Relaxed surfaces of SbBiCl8 (P2)

Miller indices refer to the conventional cell with roughly a = 6.3 Å, b = 7.6 Å, c = 6.6 Å, beta = 110.4°. A slab's termination, or an adsorbate's site, needn't be the most stable one. Unless it was free, the lattice is the bulk crystal's, which may come from another functional.

A (100) slab (3 Bi, 24 Cl and 3 Sb atoms), relaxed in r2SCAN+rVV10:
30
Lattice="6.585 0 0 0 7.5563 0 0 0 29.6516" pbc="T T F"
Cl 2.469 4.119 7.259
Cl 1.889 0.17 7.448
Cl 5.622 1.84 7.507
Cl 5.567 5.98 7.498
Bi 3.269 2.518 8.938
Sb 6.573 7.545 8.888
Cl 4.653 0.089 10.307
Cl 0.858 1.869 10.291
Cl 1.059 6.031 10.29
Cl 4.121 4.092 10.627
Cl 0.577 4.106 13.135
Cl 0.03 0.129 13.407
Cl 3.788 1.86 13.43
Cl 3.662 6.007 13.425
Bi 1.402 2.52 14.826
Sb 4.694 7.548 14.826
Cl 2.773 0.129 16.245
Cl 5.6 1.86 16.221
Cl 5.726 6.007 16.227
Cl 2.226 4.106 16.516
Cl 5.267 4.092 19.025
Cl 4.735 0.089 19.344
Cl 1.945 1.869 19.361
Cl 1.744 6.031 19.362
Bi 6.119 2.518 20.714
Sb 2.815 7.545 20.764
Cl 3.766 1.84 22.144
Cl 0.914 0.17 22.204
Cl 3.821 5.98 22.154
Cl 0.334 4.119 22.393

A (110) slab (3 Bi, 24 Cl and 3 Sb atoms), relaxed in r2SCAN+rVV10 with the first 12 atoms held:
30
Lattice="6.585 0 0 1.8909 9.5933 0 0 0 29.6883" pbc="T T F"
Cl 5.555 5.596 11.885
Cl 1.923 6.923 12.909
Cl 4.124 2.195 13.147
Sb 6.585 5.944 13.94
Cl 5.679 8.276 13.993
Cl 1.03 3.866 14.097
Cl 0.57 0.631 15.148
Cl 4.662 5.179 15.139
Bi 3.292 7.935 15.498
Cl 7.491 6.557 16.191
Cl 3.664 1.954 16.541
Cl 4.124 8.147 17.803
Cl 7.454 9.228 7.187
Cl 1.864 1.047 8.227
Sb 6.55 0.016 9.258
Cl 5.581 2.314 9.303
Cl 2.944 7.559 9.417
Cl 6.521 8.773 10.405
Cl 2.458 4.247 10.498
Bi 3.249 1.956 10.872
Cl 0.807 0.632 11.521
Cl 6.627 3.276 17.559
Sb 4.702 2.309 18.598
Cl 3.799 4.637 18.615
Cl 5.72 0.23 18.746
Cl 2.791 1.555 19.817
Cl 7.16 6.616 19.755
Bi 1.418 4.345 20.16
Cl 5.62 2.936 20.829
Cl 2.231 4.688 22.44
